Relaxed point defects in CoPS (P213)

Each is one defect in a periodic cell, named by the atoms that it adds and removes. Nearby atoms may have rearranged, and its site needn't be the most stable one. Unless it was free, the lattice is the bulk crystal's, which may come from another functional.

Co in place of one S atom (Co33P32S31, charge +2, atomic moments summing to 3 μB), loosely relaxed in r2SCAN+rVV10:
96
Lattice="10.7797 0 0 0 10.7797 0 0 0 10.7797" pbc="T T T"
S 4.717 1.981 0.714
S 10.081 1.988 0.748
P 7.384 3.423 0.7
P 1.979 3.492 0.747
S 4.669 7.369 0.712
S 10.052 7.375 0.72
P 1.972 8.829 0.735
P 7.372 8.815 0.724
Co 6.772 1.357 1.348
Co 4.102 4.109 1.294
Co 9.431 4.068 1.332
Co 6.752 6.757 1.344
Co 4.044 9.443 1.339
Co 9.433 9.459 1.342
Co 1.421 1.419 1.422
Co 1.349 6.769 1.357
S 6.147 4.686 1.918
P 3.414 6.135 1.945
P 3.497 0.746 1.982
P 8.833 0.738 1.971
S 0.712 4.716 1.981
P 8.809 6.138 1.955
S 6.135 10.05 1.965
S 0.746 10.078 1.99
Co 2.953 2.949 2.95
P 6.141 1.942 3.415
S 8.798 3.423 3.413
P 6.096 7.337 3.412
P 0.701 7.382 3.424
S 3.415 8.798 3.421
S 8.803 8.813 3.421
P 0.748 1.979 3.495
Co 9.446 1.339 4.045
Co 6.674 3.988 4.002
Co 4.002 6.674 3.989
Co 9.42 6.733 4.023
Co 4.113 1.296 4.103
Co 1.296 4.101 4.11
Co 1.333 9.429 4.068
Co 6.72 9.41 4.054
P 4.432 4.433 4.435
S 1.98 0.713 4.716
S 7.373 0.711 4.668
P 9.975 4.683 4.667
S 1.912 6.147 4.687
S 7.305 6.092 4.653
P 4.665 9.975 4.683
P 10.043 10.048 4.673
S 4.688 1.919 6.148
S 10.051 1.964 6.136
P 1.947 3.413 6.137
P 7.339 3.41 6.096
S 4.652 7.307 6.09
S 10.036 7.36 6.118
P 1.956 8.807 6.135
P 7.353 8.797 6.12
Co 3.989 4.006 6.677
Co 9.413 4.054 6.72
Co 6.734 6.733 6.734
Co 4.024 9.421 6.732
Co 9.416 9.443 6.734
Co 1.359 1.347 6.769
Co 6.76 1.343 6.752
Co 1.342 6.75 6.758
S 6.091 4.652 7.309
P 3.413 6.096 7.338
P 3.424 0.705 7.38
P 8.818 0.727 7.37
S 0.712 4.666 7.373
P 8.8 6.121 7.353
S 6.118 10.037 7.363
S 0.722 10.052 7.379
P 0.74 1.971 8.833
P 6.138 1.955 8.81
S 3.424 3.414 8.795
S 8.814 3.421 8.802
P 0.726 7.368 8.819
P 6.122 7.351 8.8
S 3.424 8.803 8.812
S 8.815 8.814 8.813
Co 4.068 1.331 9.43
Co 9.46 1.341 9.431
Co 1.341 4.043 9.445
Co 6.733 4.022 9.421
Co 4.055 6.719 9.411
Co 9.445 6.733 9.416
Co 6.734 9.415 9.445
Co 1.341 9.429 9.459
P 4.684 4.664 9.977
P 10.049 4.671 10.045
S 7.361 6.116 10.037
P 4.669 10.04 10.049
S 1.989 0.745 10.08
S 7.376 0.719 10.052
S 1.965 6.134 10.052
P 10.056 10.057 10.059

Co in place of one S atom (Co33P32S31, charge -2, atomic moments summing to 1.1 μB), loosely relaxed in r2SCAN+rVV10:
96
Lattice="10.7797 0 0 0 10.7797 0 0 0 10.7797" pbc="T T T"
S 4.683 1.979 0.715
S 10.071 1.979 0.737
P 7.363 3.427 0.714
S 4.657 7.352 0.722
S 10.051 7.361 0.726
P 1.972 8.818 0.739
P 7.357 8.809 0.728
P 2.008 3.452 0.776
Co 6.757 1.356 1.35
Co 4.075 4.078 1.263
Co 9.423 4.061 1.33
Co 6.749 6.743 1.349
Co 4.031 9.451 1.339
Co 9.426 9.454 1.333
Co 1.396 1.392 1.392
Co 1.357 6.75 1.359
S 6.113 4.66 1.947
P 8.824 0.741 1.968
P 3.46 0.783 2.009
S 0.726 4.679 1.992
P 3.421 6.079 1.966
P 8.808 6.121 1.964
S 6.118 10.047 1.97
S 0.739 10.071 1.98
Co 3.227 3.251 3.285
P 6.09 1.962 3.418
S 8.792 3.426 3.416
P 6.097 7.331 3.418
P 0.715 7.36 3.432
S 3.42 8.795 3.422
S 8.808 8.82 3.414
P 0.785 2.022 3.455
Co 9.455 1.34 4.028
Co 6.691 4.001 4.021
Co 4.023 6.69 3.999
Co 9.407 6.733 4.027
Co 4.116 1.243 4.058
Co 1.228 4.086 4.095
Co 1.332 9.424 4.06
Co 6.723 9.393 4.053
P 4.506 4.5 4.511
S 1.995 0.726 4.675
S 7.361 0.72 4.652
P 9.987 4.681 4.678
S 1.943 6.108 4.66
S 7.32 6.095 4.653
P 4.67 9.996 4.681
P 10.05 10.058 4.657
S 4.663 1.945 6.101
S 10.047 1.974 6.115
P 1.962 3.427 6.069
P 7.33 3.415 6.094
S 4.65 7.318 6.093
S 10.038 7.352 6.109
P 1.965 8.806 6.117
P 7.351 8.797 6.111
Co 6.745 1.348 6.745
Co 1.361 1.357 6.747
Co 3.998 4.021 6.7
Co 9.383 4.055 6.724
Co 1.348 6.75 6.743
Co 6.736 6.736 6.738
Co 4.027 9.408 6.731
Co 9.417 9.441 6.722
S 6.091 4.65 7.324
P 3.412 6.094 7.332
P 8.797 6.115 7.349
P 3.43 0.715 7.35
P 8.813 0.731 7.35
S 0.717 4.656 7.359
S 6.11 10.039 7.354
S 0.726 10.053 7.36
P 0.742 1.969 8.818
P 6.122 1.959 8.805
S 3.421 3.413 8.795
S 8.816 3.417 8.811
P 6.114 7.346 8.802
P 0.73 7.352 8.812
S 3.418 8.804 8.819
S 8.811 8.809 8.808
Co 4.062 1.326 9.417
Co 9.455 1.332 9.421
Co 6.728 4.022 9.418
Co 4.054 6.719 9.397
Co 9.442 6.723 9.415
Co 6.725 9.411 9.442
Co 1.34 4.027 9.453
Co 1.333 9.42 9.454
S 7.363 0.721 10.048
P 4.67 4.664 10.005
S 1.968 6.114 10.05
S 7.354 6.107 10.04
S 1.979 0.735 10.066
P 10.054 4.657 10.051
P 4.656 10.043 10.055
P 10.052 10.051 10.052

P in place of one Co atom (Co31P33S32, charge +2), relaxed in r2SCAN+rVV10:
96
Lattice="10.7797 0 0 0 10.7797 0 0 0 10.7797" pbc="T T T"
S 4.662 1.969 0.718
S 9.973 1.987 0.699
P 7.345 3.423 0.725
P 1.997 3.546 0.685
S 10.048 7.347 0.718
S 4.667 7.355 0.718
P 1.97 8.81 0.714
P 7.356 8.798 0.717
Co 4.034 4.063 1.335
Co 9.416 4.051 1.332
Co 4.035 9.432 1.326
Co 9.417 9.432 1.329
Co 6.752 1.354 1.36
Co 1.361 6.748 1.358
Co 6.748 6.744 1.355
P 1.454 1.451 1.456
P 3.552 0.683 1.996
P 8.814 0.715 1.97
S 0.719 4.66 1.975
S 6.111 4.668 1.97
P 3.429 6.129 1.968
P 8.807 6.119 1.962
S 0.699 9.974 1.989
S 6.129 10.04 1.968
P 6.133 1.967 3.43
S 3.425 3.424 3.424
S 8.802 3.427 3.42
P 0.729 7.341 3.428
P 6.12 7.349 3.425
S 3.421 8.801 3.424
S 8.803 8.801 3.418
P 0.684 1.995 3.553
Co 4.068 1.334 4.031
Co 9.435 1.326 4.034
Co 4.054 6.72 4.032
Co 9.442 6.72 4.027
Co 1.334 4.031 4.066
Co 6.721 4.03 4.055
Co 1.332 9.412 4.05
Co 6.724 9.413 4.053
S 1.975 0.716 4.66
S 7.358 0.714 4.665
P 4.664 4.664 4.665
P 10.039 4.664 4.667
S 1.969 6.109 4.67
S 7.356 6.111 4.662
P 4.664 10.038 4.667
P 10.036 10.035 4.668
S 4.671 1.965 6.111
S 10.044 1.964 6.131
P 1.971 3.426 6.129
P 7.354 3.42 6.117
S 4.665 7.353 6.114
S 10.051 7.352 6.112
P 1.964 8.802 6.118
P 7.352 8.804 6.116
Co 6.75 1.353 6.745
Co 4.034 4.051 6.721
Co 9.417 4.05 6.726
Co 1.357 6.742 6.748
Co 6.748 6.743 6.746
Co 4.027 9.438 6.722
Co 9.414 9.436 6.724
Co 1.358 1.358 6.751
P 3.429 0.725 7.342
P 8.808 6.117 7.35
P 8.803 0.717 7.353
S 0.719 4.663 7.36
S 6.115 4.66 7.357
P 3.425 6.117 7.352
S 0.717 10.043 7.35
S 6.112 10.047 7.356
P 0.716 1.966 8.816
P 6.121 1.958 8.806
S 3.428 3.42 8.801
S 8.803 3.417 8.802
P 6.119 7.346 8.808
P 0.72 7.35 8.804
S 3.42 8.801 8.801
S 8.804 8.801 8.802
Co 4.053 1.33 9.413
Co 9.434 1.325 9.416
Co 1.329 4.029 9.437
Co 6.723 4.022 9.441
Co 4.054 6.722 9.416
Co 9.439 6.722 9.413
Co 1.329 9.411 9.432
Co 6.725 9.408 9.438
S 1.991 0.692 9.972
S 7.349 0.712 10.046
P 4.666 4.662 10.041
P 10.036 4.665 10.038
S 1.967 6.126 10.043
S 7.355 6.108 10.048
P 4.668 10.035 10.036
P 10.04 10.038 10.041

P in place of one Co atom (Co31P33S32, charge +1, atomic moments summing to 0.9 μB), relaxed in r2SCAN+rVV10:
96
Lattice="10.7797 0 0 0 10.7797 0 0 0 10.7797" pbc="T T T"
S 4.659 1.967 0.71
S 9.948 2.019 0.697
P 7.339 3.423 0.726
P 1.994 3.538 0.687
S 4.664 7.354 0.72
S 10.048 7.351 0.719
P 1.964 8.811 0.723
P 7.356 8.802 0.718
Co 4.03 4.067 1.33
Co 9.389 4.067 1.333
Co 4.034 9.432 1.328
Co 9.416 9.432 1.333
P 1.448 1.448 1.448
Co 6.745 1.354 1.362
Co 1.361 6.742 1.36
Co 6.744 6.75 1.357
P 3.543 0.685 1.992
P 8.816 0.725 1.963
S 0.712 4.658 1.971
S 6.106 4.668 1.971
P 3.427 6.128 1.969
P 8.803 6.128 1.964
S 0.695 9.948 2.016
S 6.126 10.041 1.968
P 6.13 1.967 3.428
S 3.424 3.422 3.422
S 8.798 3.427 3.418
P 0.729 7.335 3.429
P 6.119 7.351 3.426
S 3.421 8.797 3.424
S 8.803 8.802 3.421
P 0.685 1.995 3.543
Co 4.071 1.329 4.029
Co 9.435 1.326 4.035
Co 4.056 6.719 4.033
Co 9.441 6.723 4.029
Co 1.33 4.029 4.069
Co 6.723 4.03 4.054
Co 1.333 9.388 4.063
Co 6.725 9.413 4.053
S 1.972 0.709 4.654
S 7.358 0.716 4.662
P 4.662 4.66 4.663
P 10.038 4.664 4.664
S 1.97 6.106 4.67
S 7.356 6.113 4.663
P 4.663 10.036 4.666
P 10.04 10.033 4.669
S 4.67 1.966 6.107
S 10.045 1.963 6.127
P 1.97 3.423 6.127
P 7.355 3.42 6.116
S 4.665 7.353 6.116
S 10.052 7.352 6.115
P 1.966 8.799 6.124
P 7.354 8.805 6.117
Co 1.358 1.358 6.745
Co 6.754 1.353 6.743
Co 4.033 4.052 6.722
Co 9.417 4.051 6.725
Co 6.748 6.743 6.748
Co 4.027 9.438 6.723
Co 9.415 9.436 6.726
Co 1.358 6.74 6.753
P 3.428 0.726 7.336
P 8.808 0.719 7.354
S 0.72 4.66 7.36
S 6.116 4.66 7.357
P 3.425 6.116 7.353
P 8.81 6.118 7.352
S 0.72 10.043 7.352
S 6.115 10.048 7.356
P 0.726 1.959 8.819
P 6.129 1.961 8.804
S 3.429 3.417 8.799
S 8.805 3.421 8.802
P 6.121 7.348 8.811
P 0.721 7.351 8.809
S 3.425 8.799 8.803
S 8.811 8.808 8.81
Co 4.069 1.329 9.388
Co 9.434 1.33 9.415
Co 1.33 4.03 9.436
Co 6.726 4.024 9.44
Co 4.054 6.721 9.416
Co 9.44 6.723 9.414
Co 1.334 9.409 9.431
Co 6.727 9.41 9.438
S 2.023 0.685 9.946
S 7.352 0.714 10.046
P 4.666 4.66 10.04
P 10.034 4.667 10.043
S 1.968 6.124 10.044
P 4.67 10.036 10.035
S 7.356 6.111 10.052
P 10.052 10.05 10.052

S in place of one Co atom (Co31P32S33, charge +1), relaxed in r2SCAN+rVV10:
96
Lattice="10.7797 0 0 0 10.7797 0 0 0 10.7797" pbc="T T T"
S 4.653 1.978 0.692
S 9.883 2.045 0.672
P 7.327 3.425 0.723
P 2.009 3.582 0.702
S 10.038 7.345 0.714
S 4.654 7.363 0.717
P 1.939 8.813 0.729
P 7.344 8.804 0.711
Co 4.032 4.078 1.332
Co 9.361 4.075 1.328
Co 4.016 9.439 1.327
Co 9.399 9.421 1.328
Co 6.729 1.354 1.358
Co 1.357 6.729 1.357
Co 6.732 6.754 1.352
S 1.526 1.53 1.526
P 8.814 0.732 1.94
P 3.585 0.701 2.007
S 0.694 4.654 1.982
S 6.1 4.675 1.969
P 3.42 6.137 1.97
P 8.792 6.131 1.96
S 0.668 9.888 2.041
S 6.117 10.044 1.966
P 6.136 1.969 3.422
S 3.431 3.433 3.43
S 8.795 3.43 3.412
P 0.725 7.328 3.428
P 6.114 7.352 3.422
S 3.413 8.797 3.424
S 8.792 8.8 3.414
P 0.697 2.013 3.587
Co 4.078 1.335 4.03
Co 9.439 1.329 4.017
Co 4.053 6.723 4.032
Co 9.436 6.723 4.027
Co 1.331 4.033 4.077
Co 6.722 4.031 4.052
Co 1.326 9.362 4.069
Co 6.72 9.41 4.051
S 1.982 0.692 4.646
S 7.364 0.714 4.653
P 4.666 4.667 4.667
P 10.033 4.667 4.664
S 1.967 6.102 4.676
S 7.352 6.114 4.659
P 4.661 10.035 4.665
P 10.035 10.024 4.662
S 4.674 1.967 6.1
S 10.044 1.964 6.119
P 1.969 3.421 6.134
P 7.354 3.419 6.112
S 10.047 7.35 6.115
S 4.66 7.354 6.115
P 1.961 8.792 6.126
P 7.351 8.803 6.115
Co 1.354 1.358 6.728
Co 6.756 1.351 6.731
Co 4.031 4.053 6.722
Co 9.412 4.052 6.721
Co 6.742 6.741 6.741
Co 4.025 9.436 6.72
Co 9.411 9.435 6.719
Co 1.352 6.731 6.756
P 3.426 0.726 7.325
P 8.806 0.714 7.344
S 0.715 10.037 7.344
S 0.715 4.652 7.366
S 6.114 4.658 7.354
P 3.42 6.114 7.353
P 8.805 6.119 7.35
S 6.113 10.048 7.351
P 0.73 1.939 8.816
P 6.13 1.958 8.792
S 3.427 3.413 8.795
S 8.799 3.417 8.792
P 0.713 7.343 8.808
P 6.118 7.349 8.805
S 3.416 8.792 8.797
S 8.808 8.809 8.807
Co 4.072 1.327 9.361
Co 9.422 1.329 9.399
Co 1.328 4.013 9.442
Co 6.722 4.023 9.436
Co 4.051 6.721 9.412
Co 9.434 6.72 9.411
Co 1.329 9.394 9.42
Co 6.719 9.408 9.435
S 2.045 0.662 9.883
S 7.344 0.711 10.037
P 4.664 4.662 10.035
P 10.021 4.664 10.038
S 1.965 6.117 10.044
S 7.35 6.112 10.047
P 4.662 10.035 10.023
P 10.052 10.053 10.053

S in place of one Co atom (Co31P32S33, charge +3), relaxed in r2SCAN+rVV10:
96
Lattice="10.7797 0 0 0 10.7797 0 0 0 10.7797" pbc="T T T"
S 4.661 1.978 0.706
S 9.89 2.026 0.675
P 7.333 3.431 0.725
P 2.013 3.601 0.683
S 10.042 7.343 0.717
S 4.662 7.359 0.718
P 1.959 8.808 0.718
P 7.349 8.797 0.714
Co 4.036 4.065 1.338
Co 9.405 4.058 1.332
Co 4.022 9.437 1.328
Co 9.414 9.427 1.331
Co 6.74 1.357 1.36
Co 1.361 6.737 1.36
Co 6.74 6.75 1.355
S 1.502 1.498 1.5
P 3.606 0.681 2.011
P 8.812 0.719 1.959
S 0.708 4.659 1.982
S 6.107 4.679 1.971
P 3.429 6.135 1.973
P 8.795 6.128 1.962
S 0.677 9.891 2.027
S 6.126 10.043 1.969
P 6.137 1.972 3.43
S 3.43 3.429 3.428
S 8.798 3.432 3.417
P 0.729 7.329 3.435
P 6.116 7.352 3.427
S 3.419 8.798 3.43
S 8.795 8.8 3.42
P 0.682 2.01 3.606
Co 4.069 1.337 4.033
Co 9.439 1.327 4.022
Co 4.053 6.72 4.036
Co 9.439 6.722 4.026
Co 1.338 4.031 4.067
Co 6.72 4.035 4.054
Co 1.332 9.398 4.057
Co 6.722 9.414 4.052
S 1.984 0.705 4.657
S 7.362 0.714 4.661
P 4.667 4.668 4.668
P 10.035 4.668 4.668
S 1.971 6.104 4.68
S 7.356 6.113 4.661
P 4.665 10.034 4.671
P 10.032 10.029 4.669
S 4.68 1.966 6.107
S 10.046 1.965 6.129
P 1.978 3.425 6.133
P 7.357 3.422 6.115
S 4.666 7.351 6.115
S 10.051 7.351 6.113
P 1.965 8.791 6.127
P 7.352 8.803 6.116
Co 1.362 1.357 6.739
Co 6.755 1.353 6.738
Co 4.038 4.05 6.72
Co 9.419 4.05 6.724
Co 6.747 6.743 6.745
Co 4.028 9.436 6.724
Co 9.413 9.434 6.726
Co 1.357 6.734 6.753
P 3.436 0.724 7.33
P 8.803 0.713 7.347
P 8.807 6.117 7.349
S 0.715 10.037 7.346
S 0.72 4.657 7.363
S 6.117 4.66 7.356
P 3.427 6.113 7.354
S 6.114 10.047 7.354
P 0.719 1.956 8.818
P 6.13 1.958 8.795
S 3.433 3.417 8.797
S 8.803 3.42 8.793
P 0.715 7.343 8.802
P 6.119 7.346 8.808
S 3.421 8.792 8.8
S 8.806 8.804 8.806
Co 4.06 1.331 9.402
Co 9.429 1.327 9.413
Co 1.331 4.017 9.441
Co 6.725 4.022 9.439
Co 4.054 6.721 9.418
Co 9.438 6.723 9.413
Co 1.329 9.408 9.427
Co 6.727 9.406 9.437
S 2.028 0.669 9.89
S 7.344 0.71 10.04
P 4.67 4.664 10.037
P 10.033 4.667 10.033
S 1.968 6.124 10.045
S 7.353 6.109 10.048
P 4.67 10.03 10.033
P 10.044 10.042 10.047

S in place of one Co atom (Co31P32S33, charge +2, atomic moments summing to 0.9 μB), relaxed in r2SCAN+rVV10:
96
Lattice="10.7797 0 0 0 10.7797 0 0 0 10.7797" pbc="T T T"
S 4.658 1.98 0.701
S 9.893 2.034 0.676
P 7.332 3.428 0.725
P 2.012 3.594 0.693
S 10.042 7.344 0.715
S 4.66 7.362 0.719
P 1.95 8.81 0.723
P 7.348 8.8 0.713
Co 4.034 4.073 1.336
Co 9.385 4.065 1.332
Co 4.018 9.439 1.328
Co 9.408 9.424 1.331
Co 6.736 1.356 1.361
Co 1.361 6.733 1.36
Co 6.737 6.753 1.356
S 1.52 1.518 1.519
P 8.815 0.725 1.949
P 3.599 0.691 2.011
S 0.702 4.656 1.985
S 6.104 4.676 1.97
P 3.426 6.137 1.974
P 8.796 6.129 1.961
S 0.676 9.893 2.033
S 6.122 10.043 1.968
P 6.139 1.972 3.427
S 3.433 3.43 3.43
S 8.799 3.43 3.417
P 0.728 7.329 3.433
P 6.116 7.353 3.427
S 3.419 8.796 3.428
S 8.796 8.799 3.419
P 0.692 2.011 3.6
Co 4.076 1.335 4.032
Co 9.442 1.326 4.019
Co 4.055 6.72 4.037
Co 9.439 6.721 4.026
Co 1.337 4.032 4.074
Co 6.724 4.035 4.054
Co 1.332 9.38 4.062
Co 6.725 9.414 4.052
S 1.985 0.698 4.653
S 7.365 0.715 4.659
P 4.668 4.667 4.669
P 10.036 4.667 4.668
S 1.97 6.103 4.679
S 7.356 6.115 4.662
P 4.666 10.033 4.67
P 10.036 10.025 4.667
S 4.679 1.967 6.105
S 10.046 1.963 6.124
P 1.976 3.423 6.136
P 7.357 3.421 6.114
S 10.051 7.35 6.114
S 4.665 7.353 6.117
P 1.964 8.792 6.126
P 7.352 8.803 6.116
Co 1.36 1.358 6.736
Co 6.757 1.352 6.737
Co 9.418 4.049 6.724
Co 4.037 4.051 6.722
Co 6.747 6.742 6.746
Co 4.026 9.436 6.723
Co 9.413 9.434 6.723
Co 1.357 6.733 6.756
P 3.433 0.725 7.329
P 8.806 0.712 7.347
P 8.808 6.117 7.35
S 0.715 10.037 7.346
S 0.719 4.655 7.366
S 6.117 4.659 7.356
P 3.426 6.114 7.355
S 6.114 10.047 7.353
P 0.725 1.947 8.818
P 6.131 1.958 8.796
S 3.432 3.415 8.798
S 8.803 3.418 8.794
P 0.715 7.344 8.807
P 6.12 7.347 8.809
S 3.421 8.792 8.8
S 8.809 8.806 8.808
Co 4.066 1.329 9.384
Co 9.427 1.328 9.408
Co 1.331 4.015 9.442
Co 6.726 4.023 9.438
Co 4.054 6.721 9.417
Co 9.437 6.72 9.412
Co 1.332 9.402 9.424
Co 6.724 9.408 9.436
S 2.036 0.668 9.891
S 7.345 0.71 10.041
P 4.669 4.663 10.037
P 10.028 4.665 10.038
S 1.968 6.121 10.046
S 7.353 6.111 10.05
P 4.668 10.033 10.029
P 10.05 10.048 10.051

S in place of one P atom (Co64P63S65, charge +1), relaxed in r2SCAN+rVV10:
192
Lattice="10.7797 10.7797 0 10.7797 0 -10.7797 0 10.7797 -10.7797" pbc="T T T"
Co 12.141 12.141 -20.199
Co 14.809 14.839 -20.211
Co 17.529 17.533 -20.201
Co 20.2 20.225 -20.226
S 11.506 10.054 -19.591
S 16.899 15.447 -19.604
P 11.51 12.742 -18.133
S 14.197 14.198 -18.143
P 16.912 18.147 -18.14
S 19.595 19.595 -18.139
Co 12.116 9.42 -17.504
Co 9.446 12.116 -17.529
Co 14.839 12.131 -17.53
Co 12.13 14.809 -17.501
Co 17.5 14.805 -17.5
Co 14.839 17.501 -17.533
Co 20.222 17.506 -17.53
Co 17.507 20.202 -17.504
P 10.051 10.049 -16.899
S 7.36 11.506 -16.897
S 12.751 11.504 -16.896
S 15.43 15.429 -16.91
S 12.736 16.897 -16.892
S 18.138 16.904 -16.895
S 10.053 7.359 -15.442
P 7.357 8.817 -15.436
P 12.744 8.812 -15.438
S 10.05 12.746 -15.441
S 15.446 12.735 -15.44
P 12.728 14.195 -15.428
P 18.147 14.199 -15.426
S 15.444 18.137 -15.433
Co 12.139 6.749 -14.81
Co 9.42 9.446 -14.835
Co 14.809 9.446 -14.836
Co 6.751 12.139 -14.81
Co 12.138 12.136 -14.81
Co 17.533 12.138 -14.812
Co 9.42 14.835 -14.836
Co 14.806 14.84 -14.84
Co 20.202 14.836 -14.833
Co 12.139 17.528 -14.807
Co 17.531 17.53 -14.809
Co 14.809 20.223 -14.835
S 11.507 4.663 -14.201
P 8.819 6.124 -14.203
S 6.117 10.054 -14.2
S 11.505 10.052 -14.201
S 16.898 10.053 -14.202
P 8.815 11.51 -14.203
P 14.202 11.506 -14.205
S 11.501 15.446 -14.2
S 16.905 15.444 -14.202
P 14.2 16.914 -14.192
S 14.201 14.212 -12.766
P 6.122 7.357 -12.742
P 11.508 7.356 -12.746
S 8.812 8.813 -12.748
S 14.201 8.812 -12.749
P 6.12 12.745 -12.747
P 11.506 12.742 -12.745
P 16.903 12.743 -12.745
S 8.81 14.202 -12.748
S 19.594 14.202 -12.744
P 11.507 18.136 -12.742
S 14.2 19.596 -12.745
Co 12.115 4.029 -12.114
Co 9.445 6.726 -12.14
Co 14.834 6.726 -12.139
Co 6.725 9.419 -12.114
Co 12.115 9.42 -12.116
Co 17.505 9.421 -12.116
Co 4.055 12.117 -12.139
Co 9.443 12.116 -12.139
Co 14.833 12.119 -12.149
Co 20.224 12.115 -12.139
Co 6.725 14.808 -12.115
Co 12.114 14.809 -12.122
Co 17.505 14.808 -12.116
Co 9.443 17.506 -12.138
Co 14.835 17.508 -12.137
Co 12.114 20.199 -12.115
P 10.05 4.66 -11.51
S 7.36 6.115 -11.506
S 12.747 6.116 -11.509
P 10.049 10.049 -11.511
P 4.661 10.05 -11.51
P 15.438 10.05 -11.513
S 1.969 11.505 -11.506
S 7.359 11.504 -11.508
S 12.747 11.506 -11.508
S 18.139 11.505 -11.507
P 10.047 15.438 -11.51
P 15.443 15.444 -11.515
S 7.358 16.896 -11.507
S 12.747 16.895 -11.505
S 10.053 1.968 -10.053
S 4.663 7.359 -10.051
S 10.051 7.358 -10.053
S 15.446 7.36 -10.058
P 12.742 8.814 -10.052
P 18.136 8.817 -10.051
S 10.051 12.746 -10.051
S 15.442 12.745 -10.057
S 4.663 12.75 -10.053
P 7.354 14.2 -10.054
P 12.741 14.202 -10.052
S 10.053 18.138 -10.052
P 7.355 3.425 -10.049
P 12.741 3.425 -10.048
P 1.964 8.814 -10.048
P 7.356 8.813 -10.05
Co 14.806 14.833 -9.453
Co 9.42 4.056 -9.445
Co 12.136 6.75 -9.422
Co 6.75 6.751 -9.421
Co 4.03 9.447 -9.445
Co 9.42 9.444 -9.446
Co 14.809 9.439 -9.447
Co 6.75 12.138 -9.425
Co 12.138 12.138 -9.422
Co 17.53 12.14 -9.423
Co 9.411 14.834 -9.442
Co 12.138 17.529 -9.42
P 8.816 0.731 -8.815
S 6.115 4.664 -8.814
S 11.506 4.664 -8.809
P 3.424 6.12 -8.815
P 8.814 6.121 -8.815
P 14.196 6.132 -8.831
S 6.118 10.051 -8.813
S 11.508 10.051 -8.813
S 16.897 10.055 -8.814
P 3.427 11.512 -8.818
P 8.815 11.507 -8.817
P 14.203 11.508 -8.818
S 11.502 15.442 -8.814
P 8.815 16.904 -8.816
P 6.119 1.965 -7.357
S 8.812 3.422 -7.359
P 0.73 7.355 -7.354
P 6.12 7.354 -7.355
P 11.504 7.354 -7.358
S 3.421 8.814 -7.359
S 8.811 8.811 -7.359
S 14.211 8.795 -7.358
P 6.13 12.729 -7.365
P 11.507 12.741 -7.357
S 14.198 14.2 -7.361
S 8.794 14.203 -7.348
Co 4.054 6.725 -6.751
Co 9.445 6.725 -6.751
Co 9.438 12.115 -6.75
Co 14.832 12.109 -6.753
Co 6.724 4.029 -6.726
Co 6.725 9.42 -6.725
Co 12.118 9.41 -6.726
Co 12.108 14.806 -6.727
P 4.658 4.658 -6.123
P 10.047 4.658 -6.122
S 1.967 6.114 -6.116
S 7.358 6.115 -6.116
P 4.659 10.047 -6.122
P 10.051 10.047 -6.122
P 15.444 10.045 -6.117
S 7.361 11.499 -6.114
S 12.746 11.501 -6.118
P 10.046 15.443 -6.116
S 4.663 1.966 -4.664
P 1.964 3.422 -4.66
P 7.354 3.424 -4.659
S 4.664 7.357 -4.663
S 10.053 7.357 -4.661
P 7.356 8.813 -4.659
P 12.743 8.814 -4.655
S 10.054 12.745 -4.662
Co 4.029 4.055 -4.057
Co 9.422 9.444 -4.056
Co 6.751 6.751 -4.03
Co 12.14 12.137 -4.031
P 3.426 0.731 -3.425
S 6.116 4.664 -3.423
P 3.425 6.121 -3.426
P 8.815 6.121 -3.424
S 11.506 10.053 -3.421
P 8.818 11.509 -3.424
P 0.73 1.964 -1.965
S 3.42 3.423 -1.967
P 6.12 7.356 -1.966
S 8.811 8.813 -1.968
P 4.659 4.658 -0.734
P 10.05 10.049 -0.731
